Relaxed structures: P6322 CaTa4O11(11-20) on P63/mmc MoTe2(0001)

1 cell of CaTa4O11(11-20) on 12 of MoTe2(0001), with [1-100] along [1-210]; the film is strained by +0.1% and −1.0% in the plane and +0.8% along its normal. The learned potential PET-MAD placed the film on the substrate, for up to three pairs of terminations. DFT then relaxed up to 6 Å on each side of the interface, with the rest of the substrate held and the rest of the film rigid, and the same atoms of each slab alone.

The strained slab of P6322 CaTa4O11(11-20) alone (12 Ca, 132 O and 48 Ta atoms), relaxed in r2SCAN+rVV10:
192
Lattice="-5.3187 -9.2123 0 10.6375 -6.1415 0 0 0 33.6" pbc="T T F"
O 4.433 -13.429 6.832
O 1.697 -7.234 8.143
O -1.643 -4.79 8.126
Ta 5.342 -13.55 8.296
O 6.276 -11.759 8.321
O -3.674 -8.438 8.335
Ta 7.388 -10.205 8.443
O 3.232 -4.196 8.498
O 0.693 -12.286 8.555
O 5.574 -9.146 8.563
O -2.084 -10.411 8.973
Ta 2.741 -5.916 9.145
Ta 4.356 -2.719 9.141
O 8.131 -8.495 9.233
O 4.254 -6.868 9.244
O 9.662 -5.746 9.311
O -0.925 -7.992 9.421
O 2.707 -9.318 9.525
Ta 0.938 -8.463 9.553
Ta -2.714 -8.804 9.932
O 4.728 -12.78 10.114
Ca 2.455 -11.678 10.134
O 0.321 -10.309 10.069
Ta 4.571 -8.736 10.051
O 7.495 -10.552 10.319
O 1.22 -6.666 10.31
Ca -1.076 -5.694 10.284
O -3.055 -6.918 10.634
O 4.69 -10.46 10.899
O -4.299 -9.218 11.038
O 2.879 -5.238 11.021
O 4.262 -3.01 10.995
Ta 8.009 -8.63 11.098
O 6.11 -8.139 11.14
Ta 4.501 -14.578 11.158
Ta 6.143 -11.761 11.162
O 8.848 -7.018 11.505
O -1.799 -9.523 11.648
O -1.105 -3.634 11.648
O 2.832 -13.629 11.678
O 0.876 -8.601 11.665
O 3.5 -7.842 11.703
Ta -0.105 -10.303 12.104
O 1.348 -11.599 12.234
Ta 1.902 -6.942 12.216
O 0.297 -5.744 12.37
O 5.51 -13.009 12.468
Ta 3.532 -4.065 12.513
O 6.755 -10.726 12.629
O 5.333 -4.79 12.739
O 1.736 -3.364 12.716
Ca -3.622 -10.156 13.228
O 7.643 -8.476 13.238
Ta 1.769 -13.281 13.274
O -1.257 -11.517 13.277
Ca 5.359 -7.199 13.25
O 3.062 -5.81 13.342
O 10.089 -5.837 13.265
Ta -0.056 -4.068 13.283
O 7.317 -5.936 13.882
O -0.264 -2.194 13.881
O 0.208 -9.819 14.059
O 1.527 -7.527 14.057
Ta 8.843 -7.135 14.188
O 3.382 -12.77 14.297
O -1.647 -4.572 14.299
Ta 5.229 -13.404 14.42
Ta 7.143 -10.079 14.421
O 6.188 -11.742 14.804
O 5.543 -9.029 14.826
O -3.811 -8.316 14.827
O 0.891 -12.475 14.883
O 0.844 -4.867 14.883
O 3.526 -4.064 14.896
Ta -0.836 -11.614 15.276
Ta 2.569 -5.727 15.276
O -2.306 -10.338 15.401
O 4.04 -7.005 15.399
Ta 0.867 -8.671 15.506
O 8.21 -8.296 15.638
O 9.477 -5.98 15.643
O 2.667 -9.378 15.821
O -0.936 -7.964 15.816
O 4.938 -13.063 16.413
Ca 2.638 -11.749 16.413
O 0.346 -10.414 16.413
O 7.433 -10.421 16.416
Ta -2.68 -8.673 16.419
Ta 4.414 -8.666 16.418
O 1.386 -6.926 16.412
Ca -0.904 -5.594 16.414
O 4.657 -10.542 17.01
O -2.924 -6.8 17.009
O 2.868 -5.213 17.186
O 4.186 -2.921 17.184
Ta 6.184 -11.741 17.315
O -4.306 -9.178 17.426
O 6.041 -8.164 17.425
Ta 4.484 -14.685 17.548
Ta 7.889 -8.797 17.547
O 8.847 -7.136 17.931
O 2.884 -13.635 17.953
O -1.816 -9.473 18.011
O 0.866 -8.67 18.023
O 3.55 -7.869 18.011
O -1.151 -3.71 17.954
Ta -0.09 -10.334 18.403
Ta 1.824 -7.008 18.403
O 1.38 -11.611 18.526
O 0.353 -5.732 18.529
Ta 3.526 -4.064 18.633
O 5.551 -12.902 18.766
O 6.817 -10.586 18.77
O 5.327 -4.772 18.948
O 1.724 -3.358 18.943
O 4.774 -15.027 19.543
Ta 1.754 -13.272 19.545
O -1.273 -11.532 19.539
Ca -3.563 -10.2 19.541
O 7.597 -8.457 19.54
Ca 5.297 -7.143 19.541
O 3.005 -5.808 19.541
Ta -0.021 -4.067 19.546
O 7.317 -5.936 20.137
O -0.264 -2.194 20.136
O 0.208 -9.819 20.313
O 1.527 -7.527 20.311
Ta 8.843 -7.135 20.442
O 3.382 -12.77 20.552
O -1.647 -4.572 20.553
Ta 5.229 -13.404 20.675
Ta 7.143 -10.079 20.675
O 0.951 -12.441 21.093
O 6.188 -11.742 21.058
O 5.543 -9.029 21.08
O -3.811 -8.316 21.081
O 0.784 -4.901 21.092
O 3.526 -4.064 21.15
Ta 2.492 -5.715 21.549
Ta -0.758 -11.627 21.55
O -2.294 -10.39 21.704
O 4.024 -6.955 21.696
Ta 0.866 -8.67 21.824
O 2.683 -9.441 21.947
O 8.153 -8.281 21.936
O -0.956 -7.903 21.949
O 9.528 -6.003 21.945
Ca 2.7 -11.713 22.491
Ca -0.967 -5.634 22.49
O 4.927 -13.06 22.644
O 7.438 -10.43 22.645
Ta -2.591 -8.666 22.6
Ta 4.322 -8.683 22.591
O 0.338 -10.397 22.731
O 1.393 -6.941 22.732
O 4.685 -10.525 23.287
O -2.957 -6.821 23.293
O 2.411 -4.745 23.271
O 4.638 -3.377 23.276
O -4.262 -9.298 23.6
O 5.988 -8.044 23.598
Ta 4.717 -14.637 23.823
Ta 6.181 -11.747 23.752
Ta 7.641 -8.853 23.821
O 2.785 -13.623 24.06
O -1.06 -3.738 24.066
O -1.765 -9.402 24.214
O 3.493 -7.93 24.195
O 8.842 -7.145 24.275
O 0.869 -8.672 24.409
Ta 3.522 -4.063 24.638
O 5.42 -13.041 24.928
O 6.939 -10.443 24.925
Ta -0.165 -10.145 25.156
Ta 1.904 -7.207 25.157
O 5.468 -4.957 25.228
O 1.571 -3.183 25.23
Ta 7.08 -4.18 25.549
O 1.38 -11.574 25.554
Ca -3.323 -10.111 25.615
Ca 5.029 -7.243 25.631
O 0.348 -5.783 25.561
O 3.168 -5.668 25.626
Ta -0.036 -3.966 25.556
O 3.866 -2.453 25.629
O 7.231 -8.065 25.845
O 10.43 -6.201 25.844
Ta 8.835 -7.141 26.229
O -0.573 -9.404 26.672
O 2.381 -7.949 26.66
O 7.898 -5.473 26.779
O -0.862 -2.662 26.776

The interface (12 Ca, 48 Mo, 132 O, 48 Ta and 96 Te atoms), relaxed in r2SCAN+rVV10:
336
Lattice="-5.3187 -9.2123 0 10.6375 -6.1415 0 0 0 60.48" pbc="T T F"
Te 1.768 -11.26 7.213
Te 5.314 -11.26 7.213
Te -3.551 -8.189 7.213
Te -0.005 -8.189 7.213
Te 3.541 -8.189 7.213
Te 7.087 -8.189 7.213
Te -1.778 -5.118 7.213
Te 1.768 -5.118 7.213
Te 5.314 -5.118 7.213
Te 8.86 -5.118 7.213
Te -0.005 -2.047 7.213
Te 3.541 -2.047 7.213
Mo 5.312 -13.306 9.002
Mo -0.007 -10.235 9.002
Mo 3.539 -10.235 9.002
Mo 7.085 -10.235 9.002
Mo -1.78 -7.164 9.002
Mo 1.766 -7.164 9.002
Mo 5.312 -7.164 9.002
Mo 8.858 -7.164 9.002
Mo -0.007 -4.094 9.002
Mo 3.539 -4.094 9.002
Mo 7.085 -4.094 9.002
Mo 1.766 -1.023 9.002
Te 1.767 -11.26 10.796
Te 5.313 -11.26 10.796
Te -3.552 -8.189 10.796
Te -0.006 -8.189 10.796
Te 3.54 -8.189 10.796
Te 7.086 -8.189 10.796
Te -1.779 -5.118 10.796
Te 1.767 -5.118 10.796
Te 5.313 -5.118 10.796
Te 8.859 -5.118 10.796
Te -0.006 -2.047 10.796
Te 3.54 -2.047 10.796
Te 5.319 -13.307 14.274
Te 0 -10.236 14.274
Te 3.546 -10.236 14.274
Te 7.092 -10.236 14.274
Te -1.773 -7.165 14.274
Te 1.773 -7.165 14.274
Te 5.319 -7.165 14.274
Te 8.865 -7.165 14.274
Te 0 -4.094 14.274
Te 3.546 -4.094 14.274
Te 7.092 -4.094 14.274
Te 1.773 -1.024 14.274
Mo 1.773 -11.26 16.069
Mo 5.319 -11.26 16.069
Mo -3.546 -8.189 16.069
Mo 0 -8.189 16.069
Mo 3.546 -8.189 16.069
Mo 7.092 -8.189 16.069
Mo -1.773 -5.118 16.069
Mo 1.773 -5.118 16.069
Mo 5.319 -5.118 16.069
Mo 8.865 -5.118 16.069
Mo 0 -2.047 16.069
Mo 3.546 -2.047 16.069
Te 5.319 -13.307 17.864
Te 0 -10.236 17.864
Te 3.546 -10.236 17.864
Te 7.092 -10.236 17.864
Te -1.773 -7.165 17.864
Te 1.773 -7.165 17.864
Te 5.319 -7.165 17.864
Te 8.865 -7.165 17.864
Te 0 -4.094 17.864
Te 3.546 -4.094 17.864
Te 7.092 -4.094 17.864
Te 1.773 -1.024 17.864
Te 1.773 -11.26 21.393
Te 5.319 -11.26 21.393
Te -3.546 -8.189 21.393
Te 0 -8.189 21.393
Te 3.546 -8.189 21.393
Te 7.092 -8.189 21.393
Te -1.773 -5.118 21.393
Te 1.773 -5.118 21.393
Te 5.319 -5.118 21.393
Te 8.865 -5.118 21.393
Te 0 -2.047 21.393
Te 3.546 -2.047 21.393
Mo 5.319 -13.307 23.189
Mo 0 -10.236 23.189
Mo 3.546 -10.236 23.189
Mo 7.092 -10.236 23.189
Mo -1.773 -7.165 23.189
Mo 1.773 -7.165 23.189
Mo 5.319 -7.165 23.189
Mo 8.865 -7.165 23.189
Mo 0 -4.094 23.189
Mo 3.546 -4.094 23.189
Mo 7.092 -4.094 23.189
Mo 1.773 -1.024 23.189
Te 1.773 -11.26 24.984
Te 5.319 -11.26 24.984
Te -3.546 -8.189 24.984
Te 0 -8.189 24.984
Te 3.546 -8.189 24.984
Te 7.092 -8.189 24.984
Te -1.773 -5.118 24.984
Te 1.773 -5.118 24.984
Te 5.319 -5.118 24.984
Te 8.865 -5.118 24.984
Te 0 -2.047 24.984
Te 3.546 -2.047 24.984
Te -1.764 -7.177 28.44
Te 1.79 -13.295 28.531
Te 5.339 -13.307 28.512
Te 7.101 -10.266 28.499
Te 0.006 -10.247 28.475
Te 3.569 -10.249 28.497
Te 1.785 -7.169 28.491
Te 5.324 -7.202 28.526
Te 8.9 -7.177 28.468
Te 0.024 -4.1 28.495
Te 3.549 -4.112 28.462
Te 1.789 -1.047 28.49
Mo 5.327 -11.263 30.328
Mo 1.786 -11.187 30.299
Mo -3.495 -8.201 30.267
Mo -0.022 -8.187 30.252
Mo 3.504 -8.243 30.306
Mo 7.18 -8.224 30.281
Mo -1.747 -5.162 30.262
Mo 8.917 -5.169 30.297
Mo 1.801 -5.115 30.294
Mo 5.277 -5.109 30.284
Mo 3.563 -2.085 30.275
Mo 0.005 -2.049 30.294
Te 1.787 -13.279 31.952
Te 5.344 -7.226 31.952
Te 5.385 -13.349 32.073
Te 7.164 -10.278 32.073
Te -0.037 -10.2 32.064
Te -1.754 -7.179 32.089
Te 1.723 -7.17 32.064
Te 8.903 -7.186 32.134
Te 0.007 -4.107 32.082
Te 3.542 -4.097 32.125
Te 1.803 -1.043 32.078
Te 3.566 -10.251 32.185
O 3.557 -6.694 34.531
O 6.221 -5.633 34.468
O 3.577 -13.804 34.565
O 0.551 -11.82 34.808
O 6.591 -8.657 34.817
Ta 1.869 -13.309 34.909
Ta 5.266 -7.176 34.904
O 5.332 -10.992 35.154
O 1.806 -9.488 35.151
O 0.975 -3.949 35.154
O 0.843 -1.178 35.153
Ta 3.568 -10.24 35.354
Ca 5.53 -13.428 35.797
Ca 1.608 -7.054 35.789
O -2.991 -8.331 35.88
O -0.508 -6.009 35.879
O 2.878 -11.873 35.977
Ta 0.077 -10.362 36.013
Ta 7.061 -10.12 36.016
O 4.253 -8.604 35.977
O -1.709 -10.815 36.396
O -0.271 -8.49 36.36
O -3.227 -5.85 36.363
O -1.791 -3.525 36.403
Ta -3.622 -10.124 36.64
Ta 0.122 -4.218 36.642
O 5.561 -6.806 36.81
O 6.887 -4.462 36.811
Ta -1.749 -7.171 36.854
O 3.57 -10.241 37.491
O -5.079 -9.017 37.471
O 1.581 -5.324 37.469
O 0.911 -2.564 37.54
O 0.806 -10.969 37.607
O 6.33 -9.513 37.608
O 4.091 -13.117 38.022
Ta 2.625 -11.981 37.963
Ta 4.512 -8.499 37.963
O 3.044 -7.367 38.025
Ta 6.227 -5.635 38.268
O -2.288 -8.313 38.353
O -1.208 -6.028 38.353
O 8.035 -6.31 38.492
O 4.421 -4.959 38.494
Ta 4.533 -14.864 39.047
O -3.101 -10.476 39.026
Ta 2.604 -5.618 39.047
O -0.398 -3.864 39.025
O 1.389 -13.069 39.08
Ca 8.152 -8.751 39.101
O 5.749 -7.413 39.079
Ca 4.306 -2.521 39.105
O 2.442 -3.815 39.7
O -0.623 -1.313 39.699
O 2.89 -11.37 39.814
O 4.25 -9.112 39.814
Ta 0.91 -2.564 39.801
O -4.555 -8.13 40.077
O 1.057 -6.21 40.078
Ta -2.706 -8.832 40.17
Ta -0.792 -5.508 40.17
O 3.593 -14.046 40.633
O -1.109 -9.886 40.576
O -1.747 -7.171 40.553
O 3.546 -6.437 40.633
O 6.228 -5.634 40.645
O -2.392 -4.458 40.575
Ta 1.867 -13.184 41.025
Ta 5.271 -7.298 41.025
O 6.742 -8.575 41.149
O 0.396 -11.908 41.151
Ta 3.569 -10.241 41.255
O 0.275 -3.724 41.388
O 1.542 -1.408 41.392
O 5.369 -10.948 41.57
O 1.767 -9.534 41.565
Ca 5.34 -13.32 42.162
O 3.048 -11.984 42.163
Ta 0.022 -10.243 42.168
Ta 7.116 -10.236 42.167
O -2.997 -8.491 42.162
O 4.089 -8.496 42.161
Ca 1.798 -7.164 42.163
O -0.502 -5.85 42.165
O -0.221 -8.37 42.758
O -3.278 -5.971 42.759
O 5.57 -6.783 42.935
O 6.888 -4.491 42.933
Ta -1.751 -7.17 43.064
O -1.604 -10.749 43.175
O -1.894 -3.592 43.174
Ta -3.451 -10.114 43.298
Ta -0.047 -4.226 43.297
O -5.051 -9.064 43.702
O 1.551 -5.28 43.703
O 0.912 -2.565 43.68
O 0.887 -11.043 43.76
O 3.569 -10.24 43.772
O 6.253 -9.439 43.76
Ta 2.612 -11.904 44.152
Ta 4.526 -8.578 44.153
O 4.082 -13.182 44.276
O 3.056 -7.302 44.278
Ta 6.228 -5.635 44.383
O -2.385 -8.331 44.515
O -1.118 -6.014 44.519
O 8.029 -6.342 44.698
O 4.426 -4.928 44.692
Ta 4.457 -14.843 45.295
O 1.429 -13.103 45.289
Ca -0.861 -11.77 45.29
O -3.162 -10.456 45.292
Ca 7.999 -8.713 45.29
O 5.708 -7.378 45.29
Ta 2.682 -5.637 45.296
O -0.338 -3.885 45.289
O 2.438 -3.764 45.885
O -0.619 -1.365 45.886
O 2.911 -11.389 46.062
O 4.229 -9.097 46.061
Ta 0.908 -2.563 46.192
O -4.553 -8.198 46.301
O 1.055 -6.143 46.303
Ta -2.706 -8.832 46.424
Ta -0.792 -5.508 46.425
O -1.109 -9.886 46.831
O -1.747 -7.171 46.808
O -2.392 -4.458 46.83
O 3.593 -14.046 46.887
O 3.546 -6.437 46.887
O 6.228 -5.634 46.9
Ta 1.867 -13.184 47.28
Ta 5.271 -7.298 47.28
O 0.396 -11.908 47.405
O 6.742 -8.575 47.403
Ta 3.569 -10.241 47.51
O 5.398 -10.983 47.722
O 1.738 -9.503 47.724
O 0.245 -3.704 47.655
O 1.571 -1.427 47.659
Ca 5.287 -13.284 48.301
Ca 1.851 -7.201 48.302
O 3.071 -12.058 48.448
Ta 0.099 -10.256 48.38
Ta 7.037 -10.229 48.376
O -3.076 -8.455 48.405
O -0.429 -5.885 48.408
O 4.068 -8.425 48.45
O -0.244 -8.386 48.965
O -3.255 -5.955 48.968
Ta -1.751 -7.17 49.16
O 5.531 -6.712 49.228
O 6.927 -4.554 49.231
O -1.598 -10.831 49.443
Ta -3.313 -10.11 49.439
Ta -0.189 -4.23 49.438
O -1.902 -3.507 49.437
O 3.568 -10.243 49.718
O -5.153 -9.159 49.878
O 1.65 -5.188 49.878
O 0.91 -2.564 49.907
O 0.888 -10.972 50.015
O 6.247 -9.515 50.013
Ta 2.592 -11.875 50.463
Ta 4.543 -8.615 50.465
O -2.319 -8.332 50.676
O -1.187 -6.011 50.68
Ta 6.228 -5.637 50.71
O 4.15 -13.174 50.809
O 2.987 -7.314 50.805
O 8.083 -6.279 51.279
O 4.375 -4.999 51.284
Ta 4.611 -14.883 51.439
O -3.261 -10.363 51.44
Ta 2.527 -5.605 51.438
O -0.238 -3.979 51.437
O 1.383 -13.051 51.61
O 5.753 -7.437 51.608
Ca -0.684 -11.809 51.685
Ca 7.82 -8.679 51.675
Ta 0.912 -2.567 51.906
O 3.109 -10.817 52.014
O 4.018 -9.672 52.014
O 2.351 -3.69 52.415
O -0.526 -1.444 52.419
Ta -2.601 -8.71 52.528
Ta -0.901 -5.633 52.529
O -4.537 -8.367 52.668
O 1.039 -5.979 52.666
O -1.512 -9.998 53.155
O -1.751 -7.17 53.24
O -1.992 -4.345 53.15

The strained slab of P6322 CaTa4O11(11-20) alone (12 Ca, 132 O and 48 Ta atoms), relaxed in r2SCAN+rVV10:
192
Lattice="-5.3187 -9.2123 0 10.6375 -6.1415 0 0 0 33.6" pbc="T T F"
O 3.42 -13.477 7.277
O 3.722 -7.004 7.279
O 6.231 -5.637 7.31
O 0.561 -11.81 7.76
O 6.58 -8.677 7.762
Ta 1.773 -13.295 7.964
Ta 5.369 -7.19 7.964
O 5.269 -10.953 8.123
O 1.872 -9.533 8.121
O 0.995 -4.009 8.214
O 0.812 -1.099 8.211
Ta 3.57 -10.243 8.591
Ca 5.505 -13.474 8.733
Ca 1.642 -7.018 8.742
Ta 0.066 -10.362 9.041
Ta 7.074 -10.123 9.044
O -2.997 -8.3 8.965
O -0.492 -6.042 8.965
O 2.861 -11.91 9.099
O 4.278 -8.575 9.098
O -1.708 -10.8 9.403
O -0.224 -8.505 9.379
O -3.268 -5.839 9.376
O -1.792 -3.54 9.416
Ta -3.644 -10.116 9.697
Ta 0.145 -4.225 9.703
O 5.544 -6.739 9.839
O 6.916 -4.537 9.837
Ta -1.745 -7.171 9.936
O -5.093 -8.994 10.522
O 1.603 -5.343 10.519
O 0.792 -10.992 10.627
O 3.569 -10.241 10.604
O 6.344 -9.496 10.628
O 0.912 -2.562 10.564
O 4.087 -13.119 11.107
Ta 2.616 -12.003 11.066
Ta 4.526 -8.48 11.065
O 3.053 -7.365 11.106
Ta 6.232 -5.636 11.341
O -2.193 -8.354 11.42
O -1.298 -5.984 11.419
O 8.036 -6.31 11.567
O 4.427 -4.962 11.566
Ta 4.539 -14.862 12.125
O -3.115 -10.473 12.099
O 5.771 -7.409 12.138
Ta 2.605 -5.62 12.123
O -0.376 -3.867 12.098
O 6.691 -3.862 12.138
Ca 8.159 -8.766 12.199
Ca 4.306 -2.507 12.204
O 2.443 -3.813 12.759
O -0.618 -1.315 12.759
O 2.877 -11.368 12.888
O 4.267 -9.116 12.887
Ta 0.913 -2.563 12.906
O -4.544 -8.122 13.128
O 1.052 -6.219 13.128
Ta -2.703 -8.832 13.248
Ta -0.789 -5.508 13.249
O -1.744 -7.171 13.632
O 3.597 -14.045 13.712
O -1.105 -9.886 13.655
O 3.549 -6.437 13.712
O 6.231 -5.633 13.724
O -2.389 -4.457 13.654
Ta 1.87 -13.184 14.104
Ta 5.275 -7.297 14.104
O 0.4 -11.908 14.23
O 6.745 -8.575 14.227
Ta 3.572 -10.241 14.334
O 0.278 -3.724 14.467
O 1.545 -1.408 14.471
O 5.373 -10.948 14.649
O 1.77 -9.534 14.644
Ca 5.343 -13.319 15.242
O 3.052 -11.984 15.242
Ta 0.026 -10.243 15.247
Ta 7.12 -10.236 15.246
O -2.994 -8.491 15.241
O 4.092 -8.496 15.24
Ca 1.802 -7.164 15.242
O -0.499 -5.849 15.244
O -0.218 -8.37 15.837
O -3.274 -5.971 15.838
O 5.574 -6.783 16.014
O 6.892 -4.49 16.012
Ta -1.748 -7.169 16.143
O -1.601 -10.748 16.255
O -1.89 -3.592 16.253
Ta -3.448 -10.114 16.377
Ta -0.043 -4.226 16.376
O 0.89 -11.043 16.839
O 6.256 -9.439 16.839
O -5.048 -9.064 16.781
O 1.554 -5.28 16.782
O 0.915 -2.565 16.759
O 3.572 -10.24 16.852
Ta 2.615 -11.904 17.231
Ta 4.529 -8.578 17.232
O 4.086 -13.181 17.355
O 3.059 -7.302 17.357
Ta 6.232 -5.634 17.462
O -2.381 -8.33 17.594
O -1.114 -6.014 17.598
O 8.032 -6.342 17.777
O 4.43 -4.928 17.771
Ta 4.46 -14.843 18.374
O 1.433 -13.102 18.368
Ca -0.858 -11.77 18.369
O -3.158 -10.456 18.371
Ca 8.003 -8.713 18.369
O 5.711 -7.378 18.369
Ta 2.685 -5.637 18.374
O -0.335 -3.885 18.368
O 2.442 -3.764 18.964
O -0.615 -1.365 18.965
O 2.914 -11.389 19.142
O 4.232 -9.097 19.14
Ta 0.912 -2.563 19.271
O -4.55 -8.198 19.38
O 1.059 -6.142 19.382
Ta -2.703 -8.832 19.503
Ta -0.789 -5.508 19.504
O -1.105 -9.886 19.909
O -1.744 -7.171 19.887
O -2.389 -4.457 19.909
O 3.597 -14.045 19.966
O 3.549 -6.437 19.966
O 6.231 -5.633 19.979
Ta 1.87 -13.184 20.359
Ta 5.275 -7.297 20.359
O 0.4 -11.908 20.484
O 6.745 -8.575 20.482
Ta 3.572 -10.241 20.589
O 0.249 -3.704 20.734
O 1.574 -1.427 20.738
O 5.402 -10.982 20.801
O 1.741 -9.503 20.803
Ca 5.29 -13.284 21.38
Ca 1.855 -7.201 21.381
O 3.074 -12.057 21.527
Ta 0.102 -10.256 21.459
Ta 7.04 -10.228 21.455
O -3.073 -8.455 21.484
O 4.071 -8.425 21.529
O -0.425 -5.885 21.487
O -0.24 -8.386 22.044
O -3.252 -5.955 22.047
Ta -1.748 -7.17 22.239
O 5.535 -6.711 22.307
O 6.931 -4.553 22.31
O -1.595 -10.831 22.522
Ta -3.309 -10.109 22.518
Ta -0.186 -4.23 22.517
O -1.898 -3.507 22.515
O 3.571 -10.242 22.797
O -5.15 -9.158 22.957
O 1.654 -5.188 22.957
O 0.913 -2.563 22.986
O 0.891 -10.972 23.094
O 6.25 -9.515 23.092
Ta 2.595 -11.875 23.542
Ta 4.547 -8.615 23.544
O -2.316 -8.332 23.755
O -1.183 -6.011 23.759
Ta 6.232 -5.636 23.789
O 4.154 -13.174 23.889
O 2.991 -7.314 23.884
O 8.086 -6.279 24.358
O 4.378 -4.999 24.363
Ta 4.614 -14.883 24.518
O -3.258 -10.363 24.519
Ta 2.53 -5.605 24.517
O -0.235 -3.979 24.516
O 1.387 -13.051 24.689
O 5.757 -7.436 24.687
Ca -0.68 -11.809 24.764
Ca 7.824 -8.679 24.754
Ta 0.916 -2.567 24.985
O 3.113 -10.816 25.093
O 4.022 -9.672 25.093
O 2.354 -3.69 25.494
O -0.522 -1.444 25.498
Ta -2.598 -8.71 25.607
Ta -0.898 -5.633 25.608
O -4.533 -8.367 25.747
O 1.042 -5.978 25.745
O -1.509 -9.997 26.234
O -1.988 -4.345 26.229
O -1.748 -7.17 26.319
